Relaxed point defects in MgZnTe2 (P-4m2)

Each is one defect in a periodic cell, named by the atoms that it adds and removes. Nearby atoms may have rearranged, and its site needn't be the most stable one. Unless it was free, the lattice is the bulk crystal's, which may come from another functional.

Ag in place of one Zn atom (AgMg24Te48Zn23, atomic moments summing to 0.7 μB), relaxed in r2SCAN+rVV10:
96
Lattice="0 8.8182 12.6376 8.8182 -13.2274 0 8.8182 13.2274 0" pbc="T T T"
Mg 13.224 -4.419 -0.001
Te 8.722 -11.034 1.629
Te 4.506 2.212 1.637
Te 8.821 -6.636 1.667
Te 4.412 -2.188 1.671
Te 8.823 -2.211 1.666
Te 13.235 -2.21 1.668
Te 8.85 2.211 1.663
Te 13.198 2.204 1.663
Te 4.404 6.598 1.671
Te 8.816 6.619 1.664
Te 13.227 6.615 1.661
Te 8.826 11.036 1.667
Zn 6.614 -6.629 3.15
Zn 11.029 -2.205 3.147
Ag 2.203 2.2 3.141
Zn 6.648 2.21 3.132
Zn 15.402 2.198 3.128
Zn 11.024 6.607 3.142
Zn 11.017 -6.633 3.157
Zn 6.619 -2.198 3.156
Zn 11.024 2.203 3.151
Zn 6.611 6.607 3.153
Zn 6.625 11.031 3.154
Zn 11.031 11.034 3.156
Te 6.615 -4.416 4.631
Te 11.021 -4.409 4.636
Te 6.625 0.008 4.638
Te 11.024 -0.003 4.64
Te 15.419 0.005 4.64
Te 6.624 4.407 4.641
Te 11.021 4.407 4.638
Te 15.422 4.399 4.635
Te 6.614 8.819 4.633
Te 11.022 8.81 4.634
Te 2.205 4.477 4.731
Te 11.013 13.15 4.732
Mg 8.812 -4.41 6.313
Mg 4.429 0.004 6.321
Mg 8.819 -0.001 6.313
Mg 13.226 -0.001 6.313
Mg 4.428 4.434 6.329
Mg 8.818 4.406 6.311
Mg 13.227 4.402 6.305
Mg 17.613 4.419 6.323
Mg 4.411 8.819 6.31
Mg 8.814 8.817 6.308
Mg 13.23 8.816 6.308
Mg 8.788 13.221 6.334
Te 8.811 -6.603 8.003
Te 8.825 -2.206 7.988
Te 4.417 2.215 7.986
Te 8.826 2.202 7.988
Te 13.229 2.204 7.988
Te 4.418 6.635 8.01
Te 8.825 6.607 7.981
Te 13.22 6.603 7.976
Te 4.411 11.023 7.986
Te 8.813 11.007 8
Te 13.235 11.013 7.992
Te 8.818 15.439 7.988
Zn 6.62 -2.209 9.47
Zn 11.029 -2.204 9.475
Zn 6.618 2.21 9.465
Zn 11.029 2.194 9.473
Zn 2.204 6.63 9.484
Zn 6.629 6.613 9.474
Zn 11.025 6.605 9.467
Zn 15.418 6.606 9.465
Zn 6.611 11.017 9.478
Zn 11.028 11.02 9.471
Zn 6.618 15.44 9.468
Zn 11.03 15.44 9.464
Te 6.609 0.005 10.939
Te 15.412 8.804 10.942
Te 6.626 13.237 10.94
Te 11.027 13.233 10.948
Te 11.028 -0.005 10.965
Te 2.205 4.416 10.958
Te 6.617 4.409 10.96
Te 11.023 4.401 10.957
Te 15.427 4.411 10.963
Te 2.202 8.829 10.971
Te 6.625 8.809 10.954
Te 11.022 8.808 10.954
Mg 8.806 -0.027 12.62
Mg 4.409 4.421 12.635
Mg 8.818 4.397 12.635
Mg 4.423 8.844 12.63
Mg 8.82 8.823 12.636
Mg 13.222 8.819 12.633
Mg 17.608 8.833 12.616
Mg 4.434 13.209 12.622
Mg 8.822 13.23 12.626
Mg 13.229 13.225 12.625
Mg 8.818 17.647 12.633

N in place of one Te atom (Mg12NTe23Zn12, charge +1), relaxed in r2SCAN+rVV10:
48
Lattice="-4.4091 -8.8182 -6.3188 4.4091 -8.8182 6.3188 -8.8182 4.4091 6.3188" pbc="T T T"
Zn -2.755 -6.612 -3.091
Zn -2.167 -11.131 -3.014
Zn -7.256 -6.603 -2.759
Te -2.262 -8.786 -1.669
Te -2.274 -4.428 -1.665
Te -6.652 -8.834 -1.633
Te -6.644 -4.362 -1.632
Te -1.936 -13.294 -1.439
Mg -9.008 -4.463 -0.168
Mg -4.306 -13.196 -0.048
Mg -4.42 -8.791 0.05
Mg -0.063 -8.83 0.073
Mg -4.426 -4.45 0.057
Mg -0.079 -4.398 0.084
Mg -12.747 -3.939 0.366
Te -9.826 -2.183 1.211
Te -4.394 -11.029 1.65
Te -8.89 -6.543 1.64
Te 0.068 -11.146 1.685
Te -4.375 -6.611 1.731
Te -4.348 -2.201 1.678
Te 0.108 -2.079 1.697
Te 0.071 -6.619 1.767
Zn -6.663 -6.563 3.044
Zn -6.635 -11.03 3.063
Zn -2.177 -11.007 3.083
Zn -2.099 -2.215 3.131
Zn -2.145 -6.62 3.216
Zn 2.195 -10.917 3.288
Zn 2.271 -6.619 3.324
Zn -6.138 -2.199 3.532
Te -6.725 -13.286 4.459
Te -6.708 -8.776 4.455
Te -6.71 0.04 4.647
Te -2.155 -8.866 4.666
Te -6.684 -4.438 4.652
Te -2.162 -4.388 4.663
Te 2.458 -8.768 4.881
Mg -4.53 -8.756 6.077
Mg 0.098 -8.828 6.285
Mg -4.414 -4.439 6.31
Mg -4.491 0.017 6.37
Mg -8.331 -9.272 6.68
N -7.607 -11.011 7.581
Te -4.544 -6.687 7.92
Te -0.108 -6.613 7.934
Te -4.465 -2.227 7.953
Zn -2.359 -6.666 9.339

N in place of one Te atom (Mg12NTe23Zn12, charge +3), relaxed in r2SCAN+rVV10:
48
Lattice="-4.4091 -8.8182 -6.3188 4.4091 -8.8182 6.3188 -8.8182 4.4091 6.3188" pbc="T T T"
Te -6.502 -8.606 -1.9
Te -6.582 -4.495 -1.831
Te -2.186 -8.814 -1.639
Te -2.229 -4.401 -1.635
Te -1.983 -14.586 -0.716
Mg -8.698 -8.728 -0.18
Mg -8.769 -4.45 -0.109
Mg -4.497 -8.807 -0.019
Mg -4.529 -4.475 0.018
Mg -0.176 -16.997 0.295
Mg 0.41 -13.572 0.628
N -0.892 -15.134 0.969
Te -0.055 -1.904 1.544
Te -4.393 -11.032 1.649
Te -8.724 -6.621 1.649
Te -0.065 -6.573 1.553
Te -8.676 -2.193 1.582
Te -4.308 -2.237 1.635
Te -0.072 -11.047 1.669
Te -4.433 -6.657 1.712
Zn -2.086 -15.281 2.615
Zn -10.984 -6.004 2.651
Zn -6.481 -2.192 3.118
Zn -2.267 -11.039 3.231
Zn -2.225 -6.624 3.16
Zn -2.147 -2.097 3.193
Zn -6.514 -11.031 3.267
Zn -6.591 -6.607 3.266
Zn -10.301 -2.198 3.551
Te -2.021 -4.381 4.547
Te -2.267 -8.807 4.617
Te -6.515 -4.371 4.643
Te 2.017 -8.394 4.729
Te -6.632 -0.057 4.708
Te -6.725 -8.834 4.766
Te -6.795 -13.091 4.876
Mg -4.246 -4.371 6.213
Mg -4.427 -8.713 6.314
Mg -8.714 -4.457 6.258
Mg -8.786 0.172 6.35
Mg -0.272 -8.77 6.48
Mg -0.183 -4.574 6.564
Te -4.192 -2.137 7.871
Te -4.378 -6.501 8.037
Te -0.262 -6.67 8.252
Zn -6.523 -2.583 8.749
Zn -6.616 -7.031 9.126
Zn -2.389 -6.556 9.821

N in place of one Te atom (Mg12NTe23Zn12, charge +2, atomic moments summing to 0.6 μB), relaxed in r2SCAN+rVV10:
48
Lattice="-4.4091 -8.8182 -6.3188 4.4091 -8.8182 6.3188 -8.8182 4.4091 6.3188" pbc="T T T"
Te -6.537 -8.588 -1.922
Te -6.568 -4.509 -1.909
Te -2.133 -8.777 -1.591
Te -2.174 -4.394 -1.608
Te -2.099 -14.375 -0.827
Mg -8.743 -4.469 -0.157
Mg -8.71 -8.776 -0.139
Mg -4.505 -8.769 -0.057
Mg -4.506 -4.473 -0.029
Mg -0.28 -17.04 0.132
Mg 0.063 -4.285 0.109
Mg 0.295 -13.573 0.508
N -1.002 -15.174 0.78
Te -4.412 -10.975 1.641
Te -8.708 -6.615 1.641
Te -8.656 -2.227 1.57
Te -4.331 -2.246 1.634
Te -0.007 -1.895 1.576
Te -0.042 -11.101 1.651
Te -4.418 -6.635 1.704
Te 0.081 -6.56 1.74
Zn -2.144 -15.287 2.476
Zn -10.949 -5.986 2.702
Zn -6.48 -2.181 3.144
Zn -6.551 -11.024 3.221
Zn -2.23 -11.012 3.167
Zn -2.19 -6.606 3.153
Zn -2.148 -2.09 3.172
Zn -6.576 -6.589 3.27
Zn -10.276 -2.166 3.551
Te -2.263 -8.807 4.607
Te -2.088 -4.351 4.568
Te 2.103 -8.986 4.677
Te -6.716 -8.839 4.742
Te -6.531 -4.362 4.67
Te -6.627 -0.026 4.707
Te -6.768 -13.104 4.834
Mg -4.426 -8.749 6.31
Mg -4.284 -4.384 6.289
Mg -0.158 -8.821 6.36
Mg -8.677 -4.415 6.383
Mg -0.186 -4.492 6.537
Te -4.424 -6.565 8.02
Te -4.29 -2.158 7.954
Te -0.294 -6.687 8.126
Zn -6.459 -2.537 9.322
Zn -6.64 -6.716 9.383
Zn -2.4 -6.549 9.738

N in place of one Te atom (Mg24NTe47Zn24, charge -1), relaxed in r2SCAN+rVV10:
96
Lattice="0 8.8182 12.6376 8.8182 -13.2274 0 8.8182 13.2274 0" pbc="T T T"
Mg 8.824 -4.505 -0.001
Mg 4.412 -4.414 0.008
Mg 13.228 -4.415 0.012
Mg 8.818 4.421 0.014
Mg 13.252 4.378 -0.001
Mg 8.821 8.902 0.015
Mg 8.82 -12.697 0.424
Mg 8.823 -9.342 0.433
N 8.816 -11.023 1.605
Te 8.829 -6.758 1.633
Te 8.823 11.17 1.623
Te 8.827 -2.257 1.651
Te 4.4 -2.198 1.663
Te 13.252 -2.195 1.664
Te 4.246 2.198 1.684
Te 8.816 2.198 1.683
Te 13.389 2.205 1.691
Te 4.406 6.597 1.676
Te 13.254 6.604 1.679
Te 8.826 6.66 1.676
Zn 1.59 2.197 2.773
Zn 16.037 2.206 2.77
Zn 6.612 -2.224 3.142
Zn 11.045 -2.216 3.143
Zn 6.512 2.197 3.119
Zn 11.116 2.2 3.124
Zn 6.667 -6.658 3.169
Zn 10.999 -6.654 3.171
Zn 6.611 6.619 3.166
Zn 11.047 6.621 3.162
Zn 6.661 11.062 3.162
Zn 10.987 11.057 3.157
Te 2.133 0.103 4.529
Te 15.495 0.107 4.532
Te 2.143 4.297 4.54
Te 15.499 4.296 4.542
Te 6.631 -4.428 4.637
Te 11.024 -4.423 4.638
Te 6.593 -0.009 4.627
Te 11.041 -0.004 4.631
Te 6.588 4.402 4.647
Te 11.055 4.404 4.647
Te 6.616 8.837 4.646
Te 11.032 8.837 4.646
Mg 4.328 0.03 6.245
Mg 13.302 0.03 6.25
Mg 8.821 -8.792 6.287
Mg 8.826 -4.395 6.331
Mg 8.813 -0.014 6.3
Mg 4.325 4.371 6.276
Mg 8.818 4.384 6.304
Mg 13.315 4.371 6.277
Mg 4.405 8.826 6.33
Mg 8.822 8.827 6.319
Mg 13.243 8.825 6.328
Mg 8.813 13.22 6.278
Te 8.826 -6.603 8.007
Te 8.823 -2.194 8.004
Te 4.438 2.181 8.01
Te 8.819 2.181 7.993
Te 13.207 2.184 8.011
Te 4.358 6.6 7.993
Te 8.827 6.6 7.975
Te 13.295 6.6 7.993
Te 8.822 11.035 7.993
Te 4.402 11.056 7.979
Te 13.248 11.058 7.978
Te 8.821 15.437 7.974
Zn 6.622 -2.192 9.54
Zn 11.028 -2.195 9.537
Zn 6.65 2.13 9.539
Zn 10.991 2.129 9.534
Zn 6.602 6.593 9.45
Zn 11.056 6.599 9.452
Zn 6.604 11.026 9.47
Zn 11.047 11.026 9.467
Zn 6.618 15.437 9.473
Zn 11.028 15.435 9.469
Zn 2.172 6.681 9.556
Zn 15.48 6.68 9.558
Te 6.608 8.804 10.949
Te 2.205 4.415 10.972
Te 6.616 4.394 10.96
Te 11.031 4.394 10.956
Te 15.437 4.416 10.975
Te 11.04 8.807 10.951
Te 6.611 13.23 10.974
Te 11.029 13.229 10.972
Te 6.729 -0.048 11.091
Te 10.913 -0.049 11.087
Te 2.098 8.875 11.08
Te 15.546 8.876 11.081
Mg 4.391 8.847 12.624
Mg 8.822 8.804 12.63
Mg 13.254 8.857 12.63
Mg 4.384 13.189 12.634

Si in place of one Te atom (Mg12SiTe23Zn12, charge +2), relaxed in r2SCAN+rVV10:
48
Lattice="-4.4091 -8.8182 -6.3188 4.4091 -8.8182 6.3188 -8.8182 4.4091 6.3188" pbc="T T T"
Zn -7.242 -6.694 -2.945
Zn -2.709 -5.579 -2.922
Te -2.18 -8.813 -1.903
Te -6.481 -4.478 -1.882
Te -6.666 -8.877 -1.739
Te -2.2 -13.247 -1.644
Te -2.249 -3.801 -1.283
Mg -4.404 -8.768 -0.16
Mg -8.706 -4.553 -0.199
Mg -4.557 -4.381 0.132
Mg 0.06 -4.402 0.142
Mg -12.813 -4.402 0.167
Te -4.41 -10.968 1.541
Te -8.85 -6.675 1.589
Te -4.382 -6.664 1.614
Te -8.84 -2.394 1.552
Te 0.038 -10.934 1.728
Te 0.022 -6.645 1.728
Te -4.583 -2.163 1.722
Te -0.058 -2.188 1.758
Si -11.337 -3.068 2.139
Zn -6.621 -11.096 3.015
Zn -6.623 -6.704 3.032
Zn -2.273 -10.989 3.065
Zn -11.04 -6.734 3.116
Zn -2.345 -2.297 3.116
Zn 2.256 -10.653 3.24
Zn -2.214 -6.678 3.164
Zn -6.714 -2.276 3.27
Te -6.52 -13.296 4.489
Te -6.56 -8.913 4.545
Te -2.199 -8.88 4.649
Te -6.642 -4.536 4.594
Te -2.248 -4.462 4.608
Te -6.713 -0.034 4.637
Te 2.446 -8.594 4.872
Mg -8.733 -8.335 6.018
Mg 0.062 -8.888 6.249
Mg -4.43 -8.887 6.298
Mg -4.441 -4.487 6.275
Mg -0.049 -4.38 6.269
Mg -8.807 -4.335 6.268
Mg -4.471 -0.079 6.275
Te -0.18 -6.645 7.851
Te -4.432 -2.273 7.926
Te -4.528 -6.681 7.965
Zn -2.339 -6.703 9.406
Zn -6.549 -2.197 9.489

Si in place of one Te atom (Mg12SiTe23Zn12, charge +4), relaxed in r2SCAN+rVV10:
48
Lattice="-4.4091 -8.8182 -6.3188 4.4091 -8.8182 6.3188 -8.8182 4.4091 6.3188" pbc="T T T"
Zn -2.227 -11.034 -3.065
Zn -7.212 -6.607 -2.733
Te -2.255 -13.272 -1.655
Te -6.656 -8.852 -1.665
Te -6.592 -4.39 -1.62
Te -2.263 -8.878 -1.538
Te -2.242 -4.35 -1.533
Mg -0.066 -13.13 -0.091
Mg -8.774 -4.54 0.025
Mg -4.514 -8.777 0.066
Mg -4.444 -4.522 0.124
Mg -0.097 -8.871 0.186
Mg -0.063 -4.336 0.174
Te -9.303 -2.191 1.47
Te -4.38 -11.013 1.668
Te -8.881 -6.658 1.743
Te -0.04 -6.6 1.722
Te -4.415 -2.229 1.673
Te 0.024 -2.058 1.746
Te -0.02 -11.149 1.769
Te -4.398 -6.671 1.817
Zn -6.648 -11.088 2.893
Zn -6.647 -6.197 2.932
Zn -2.212 -2.227 3.135
Zn -2.246 -11.005 3.2
Zn 2.147 -6.632 3.171
Zn 2.15 -11.013 3.26
Zn -2.155 -6.596 3.272
Zn -6.152 -2.183 3.543
Zn -10.622 -2.206 3.727
Te -6.583 -13.164 4.636
Te -6.609 -8.984 4.645
Te -2.172 -8.831 4.681
Te 2.165 -8.788 4.689
Te -2.237 -4.372 4.656
Te -6.705 0.029 4.74
Te -6.74 -4.379 4.751
Si -7.044 -11.052 6.27
Mg 4.361 -8.838 6.258
Mg -4.351 -8.676 6.285
Mg -4.418 -4.407 6.31
Mg -0.053 -4.349 6.304
Mg -0.009 -8.824 6.371
Mg -4.42 -0.02 6.359
Te -4.534 -6.578 8.029
Te -0.09 -6.566 7.981
Te -4.506 -2.228 7.984
Zn -2.307 -6.948 9.248

Si in place of one Te atom (Mg12SiTe23Zn12, charge +3, atomic moments summing to 0.4 μB), loosely relaxed in r2SCAN+rVV10:
48
Lattice="-4.4091 -8.8182 -6.3188 4.4091 -8.8182 6.3188 -8.8182 4.4091 6.3188" pbc="T T T"
Zn -2.238 -11.028 -3.099
Zn -7.251 -6.623 -2.75
Te -2.252 -13.257 -1.651
Te -2.258 -8.855 -1.579
Te -6.669 -8.85 -1.641
Te -6.625 -4.401 -1.635
Te -2.251 -4.356 -1.559
Mg -0.057 -13.269 -0.053
Mg -0.067 -8.906 0.137
Mg -4.494 -8.769 0.058
Mg -4.462 -4.481 0.106
Mg -8.78 -4.447 0.083
Mg -0.049 -4.32 0.141
Te -0.03 -11.184 1.735
Te -4.415 -11.013 1.668
Te -8.887 -6.64 1.72
Te -0.044 -6.615 1.685
Te -8.82 -2.179 1.712
Te -4.466 -2.228 1.704
Te -4.431 -6.645 1.788
Te -0.022 -2.054 1.751
Zn -6.636 -11.02 3.016
Zn -6.675 -6.342 3.054
Zn -2.254 -11.023 3.168
Zn 2.152 -11.018 3.215
Zn -2.182 -6.6 3.225
Zn 2.126 -6.622 3.174
Zn -2.271 -2.223 3.155
Zn -6.537 -2.179 3.302
Zn -10.519 -2.192 3.674
Te -6.584 -13.217 4.642
Te -6.584 -8.842 4.647
Te -2.189 -8.839 4.643
Te 2.156 -8.8 4.677
Te -6.705 -4.377 4.742
Te -2.238 -4.389 4.652
Te -6.689 0.024 4.736
Si -6.885 -11.011 6.257
Mg -4.325 -8.754 6.339
Mg 4.36 -8.817 6.257
Mg -4.422 -4.385 6.318
Mg -0.055 -4.367 6.31
Mg -0.03 -8.867 6.353
Mg -4.447 -0.038 6.374
Te -4.521 -6.586 8.006
Te -0.126 -6.598 7.963
Te -4.479 -2.225 8.035
Zn -2.331 -6.826 9.36

Si in place of one Te atom (Mg24SiTe47Zn24, charge -2), relaxed in r2SCAN+rVV10:
96
Lattice="0 8.8182 12.6376 8.8182 -13.2274 0 8.8182 13.2274 0" pbc="T T T"
Mg 4.402 -4.407 0.008
Mg 8.812 -4.401 0.011
Mg 13.225 -4.407 0.008
Mg 4.366 0.042 0.019
Mg 8.811 0.018 0.005
Mg 13.257 0.038 0.018
Mg 4.368 4.367 0.014
Mg 13.257 4.371 0.012
Mg 8.814 8.817 0.006
Mg 8.811 -13.07 0.142
Mg 8.814 -8.976 0.14
Si 8.82 -11.023 1.574
Te 8.81 -6.592 1.66
Te 4.394 -2.198 1.675
Te 8.817 -2.185 1.677
Te 13.243 -2.199 1.675
Te 4.365 2.205 1.72
Te 8.817 2.208 1.686
Te 13.259 2.206 1.711
Te 4.387 6.608 1.669
Te 8.812 6.6 1.674
Te 13.235 6.609 1.67
Te 8.818 11.002 1.665
Zn 1.864 2.199 2.946
Zn 15.757 2.212 2.921
Zn 6.578 2.202 3.131
Zn 11.055 2.2 3.134
Zn 6.635 -6.638 3.182
Zn 10.984 -6.639 3.179
Zn 6.598 -2.191 3.161
Zn 11.038 -2.193 3.161
Zn 6.59 6.61 3.154
Zn 11.031 6.608 3.156
Zn 6.646 11.056 3.187
Zn 10.992 11.051 3.184
Te 11.018 -4.397 4.649
Te 2.209 0.015 4.643
Te 15.426 0.024 4.635
Te 2.202 4.393 4.635
Te 6.608 4.407 4.649
Te 15.42 4.392 4.633
Te 6.607 8.811 4.649
Te 6.609 -4.395 4.65
Te 6.612 0.007 4.66
Te 11.022 0.004 4.66
Te 11.019 4.406 4.651
Te 11.021 8.81 4.651
Mg 8.81 -8.809 6.271
Mg 8.813 -4.409 6.328
Mg 4.379 -0.014 6.311
Mg 8.816 -0.008 6.332
Mg 13.258 -0.013 6.307
Mg 4.373 4.419 6.297
Mg 8.812 4.419 6.317
Mg 13.251 4.419 6.3
Mg 4.403 8.825 6.322
Mg 8.813 8.832 6.317
Mg 13.224 8.826 6.326
Mg 8.813 13.211 6.273
Te 8.811 -6.624 7.991
Te 8.817 -2.21 8.006
Te 4.405 2.209 7.977
Te 8.817 2.215 7.991
Te 13.225 2.207 7.978
Te 4.415 6.615 7.989
Te 8.814 6.627 7.996
Te 13.212 6.614 7.991
Te 4.393 11.021 8.004
Te 8.814 11.027 8.002
Te 13.238 11.021 8.009
Te 8.815 15.425 7.97
Zn 6.617 -2.212 9.529
Zn 11.017 -2.214 9.528
Zn 6.6 2.187 9.484
Zn 11.031 2.188 9.487
Zn 2.2 6.628 9.48
Zn 6.604 6.633 9.487
Zn 11.023 6.635 9.489
Zn 15.425 6.63 9.484
Zn 6.601 11.028 9.48
Zn 11.027 11.03 9.482
Zn 6.616 15.422 9.46
Zn 11.014 15.423 9.459
Te 6.638 0.017 10.972
Te 10.991 0.015 10.972
Te 2.203 4.4 10.958
Te 6.608 4.417 10.962
Te 11.019 4.418 10.964
Te 15.427 4.399 10.959
Te 2.173 8.792 10.975
Te 6.596 8.827 10.981
Te 11.029 8.83 10.983
Te 15.453 8.795 10.977
Te 6.597 13.231 10.973
Te 11.03 13.233 10.974
Mg 8.812 13.215 12.636

Si in place of one Te atom (Mg24SiTe47Zn24, atomic moments summing to 0.8 μB), relaxed in r2SCAN+rVV10:
96
Lattice="0 8.8182 12.6376 8.8182 -13.2274 0 8.8182 13.2274 0" pbc="T T T"
Mg 4.403 -4.409 0
Mg 8.82 -4.448 0.007
Mg 13.228 -4.415 0.004
Mg 4.418 0.002 0.001
Mg 8.814 -0.009 0
Mg 13.205 0.001 0.001
Mg 4.418 4.403 0.004
Mg 8.81 4.42 0.002
Mg 8.816 8.854 0.009
Mg 8.811 -13.132 0.071
Mg 8.814 -8.915 0.07
Te 8.822 -6.67 1.687
Te 4.415 -2.207 1.675
Te 8.822 -2.228 1.672
Te 13.229 -2.209 1.672
Te 4.446 2.204 1.665
Te 8.814 2.205 1.675
Te 13.183 2.205 1.657
Te 4.408 6.608 1.677
Te 8.816 6.635 1.676
Te 13.221 6.615 1.672
Te 8.824 11.075 1.687
Si 8.829 -11.023 1.875
Zn 15.494 2.21 2.945
Zn 2.148 2.204 2.972
Zn 6.604 -6.631 3.167
Zn 11.032 -6.639 3.182
Zn 6.62 -2.214 3.165
Zn 11.026 -2.214 3.165
Zn 6.623 2.201 3.174
Zn 11.004 2.205 3.172
Zn 6.612 6.614 3.166
Zn 11.02 6.617 3.167
Zn 6.61 11.035 3.17
Zn 11.038 11.042 3.178
Te 6.614 -4.421 4.648
Te 11.022 -4.419 4.649
Te 2.21 0.045 4.609
Te 11.021 -0.006 4.65
Te 15.436 0.043 4.595
Te 2.205 4.364 4.616
Te 15.433 4.37 4.603
Te 6.61 8.822 4.648
Te 11.024 8.824 4.649
Te 6.62 -0.009 4.653
Te 6.612 4.409 4.656
Te 11.018 4.412 4.656
Mg 8.812 -8.818 6.282
Mg 8.816 -4.413 6.321
Mg 4.399 0.009 6.311
Mg 8.821 -0.011 6.33
Mg 13.251 0.01 6.296
Mg 4.391 4.403 6.319
Mg 8.815 4.403 6.332
Mg 13.246 4.396 6.307
Mg 4.406 8.822 6.325
Mg 8.815 8.823 6.32
Mg 13.228 8.816 6.325
Mg 8.816 13.243 6.275
Te 8.814 -6.619 7.987
Te 8.818 -2.215 8.005
Te 4.42 2.199 8.012
Te 8.817 2.191 8.005
Te 13.22 2.196 8.002
Te 4.391 6.618 8.004
Te 8.818 6.613 7.99
Te 13.249 6.607 7.999
Te 4.406 11.034 7.989
Te 8.814 11.043 7.97
Te 13.228 11.028 7.992
Te 8.813 15.439 7.97
Zn 6.611 -2.204 9.488
Zn 11.027 -2.201 9.488
Zn 6.623 2.183 9.508
Zn 11.019 2.184 9.5
Zn 2.185 6.631 9.495
Zn 6.612 6.604 9.476
Zn 11.029 6.598 9.472
Zn 15.447 6.63 9.5
Zn 6.617 11.031 9.468
Zn 11.013 11.029 9.468
Zn 6.62 15.443 9.47
Zn 11.008 15.448 9.468
Te 11.015 8.812 10.947
Te 6.624 -0.028 11.008
Te 11.005 -0.022 11.004
Te 2.198 4.418 10.969
Te 6.614 4.402 10.973
Te 11.025 4.398 10.971
Te 15.433 4.416 10.971
Te 2.181 8.839 10.998
Te 6.613 8.818 10.951
Te 15.444 8.841 11.001
Te 6.611 13.238 10.956
Te 11.008 13.241 10.951
Mg 13.2 13.229 12.636

Si in place of one Te atom (Mg24SiTe47Zn24, charge -1, atomic moments summing to 0.4 μB), relaxed in r2SCAN+rVV10:
96
Lattice="0 8.8182 12.6376 8.8182 -13.2274 0 8.8182 13.2274 0" pbc="T T T"
Mg 8.804 -12.92 0.008
Mg 8.814 -9.127 0.005
Mg 8.815 -4.504 0.038
Mg 4.407 -4.404 0.011
Mg 13.225 -4.405 0.011
Mg 8.809 -0.005 0.022
Mg 13.236 0.044 0.022
Mg 4.383 0.05 0.029
Mg 4.39 4.369 0.024
Mg 8.817 4.42 0.014
Mg 13.244 4.366 0.016
Mg 8.815 8.922 0.032
Te 8.813 -6.774 1.632
Te 8.816 11.185 1.635
Te 4.397 -2.19 1.671
Te 8.817 -2.246 1.669
Te 13.236 -2.191 1.671
Te 4.366 2.208 1.723
Te 8.814 2.209 1.688
Te 13.263 2.207 1.715
Te 4.4 6.608 1.671
Te 13.237 6.604 1.665
Te 8.818 6.66 1.663
Si 8.812 -11.022 1.809
Zn 1.984 2.208 3.056
Zn 6.587 2.212 3.148
Zn 11.045 2.207 3.142
Zn 15.642 2.209 3.057
Zn 6.634 -6.665 3.158
Zn 10.997 -6.668 3.157
Zn 6.606 -2.209 3.155
Zn 11.029 -2.211 3.156
Zn 6.611 6.63 3.159
Zn 11.029 6.627 3.154
Zn 6.636 11.082 3.16
Zn 10.998 11.085 3.161
Te 6.618 -4.427 4.622
Te 11.014 -4.43 4.622
Te 6.615 0.002 4.647
Te 11.02 0.001 4.645
Te 11.012 4.415 4.643
Te 6.622 8.845 4.626
Te 11.01 8.843 4.62
Te 2.213 0.027 4.665
Te 15.42 0.024 4.664
Te 2.213 4.391 4.664
Te 6.613 4.419 4.65
Te 15.412 4.39 4.661
Mg 8.811 -8.818 6.293
Mg 8.814 -4.424 6.307
Mg 4.397 0.006 6.316
Mg 8.817 -0.005 6.317
Mg 13.237 0.002 6.315
Mg 4.394 4.418 6.318
Mg 8.813 4.421 6.321
Mg 13.224 4.409 6.316
Mg 4.409 8.814 6.299
Mg 8.816 8.835 6.315
Mg 13.22 8.812 6.296
Mg 8.816 13.225 6.297
Te 8.815 -6.621 7.993
Te 8.816 -2.216 7.986
Te 4.413 2.213 8.003
Te 8.819 2.207 7.991
Te 13.222 2.207 8.006
Te 4.412 6.621 8.005
Te 8.812 6.626 8.002
Te 13.21 6.613 7.997
Te 4.418 11.015 7.978
Te 8.816 11.029 8.005
Te 13.213 11.016 7.974
Te 8.817 15.432 7.993
Zn 6.595 -2.218 9.464
Zn 11.036 -2.215 9.467
Zn 6.619 2.197 9.491
Zn 11.018 2.19 9.495
Zn 2.196 6.631 9.489
Zn 6.611 6.624 9.504
Zn 11.015 6.618 9.501
Zn 15.429 6.621 9.477
Zn 6.611 11.022 9.489
Zn 11.021 11.023 9.488
Zn 6.62 15.432 9.493
Zn 11.017 15.437 9.491
Te 6.621 -0.02 10.958
Te 11.014 -0.02 10.964
Te 2.199 4.421 10.975
Te 6.621 4.405 10.977
Te 11.012 4.401 10.977
Te 15.434 4.419 10.972
Te 2.192 8.832 10.972
Te 6.6 8.826 10.992
Te 11.018 8.822 10.988
Te 15.43 8.823 10.967
Te 6.606 13.226 10.982
Te 11.028 13.229 10.978
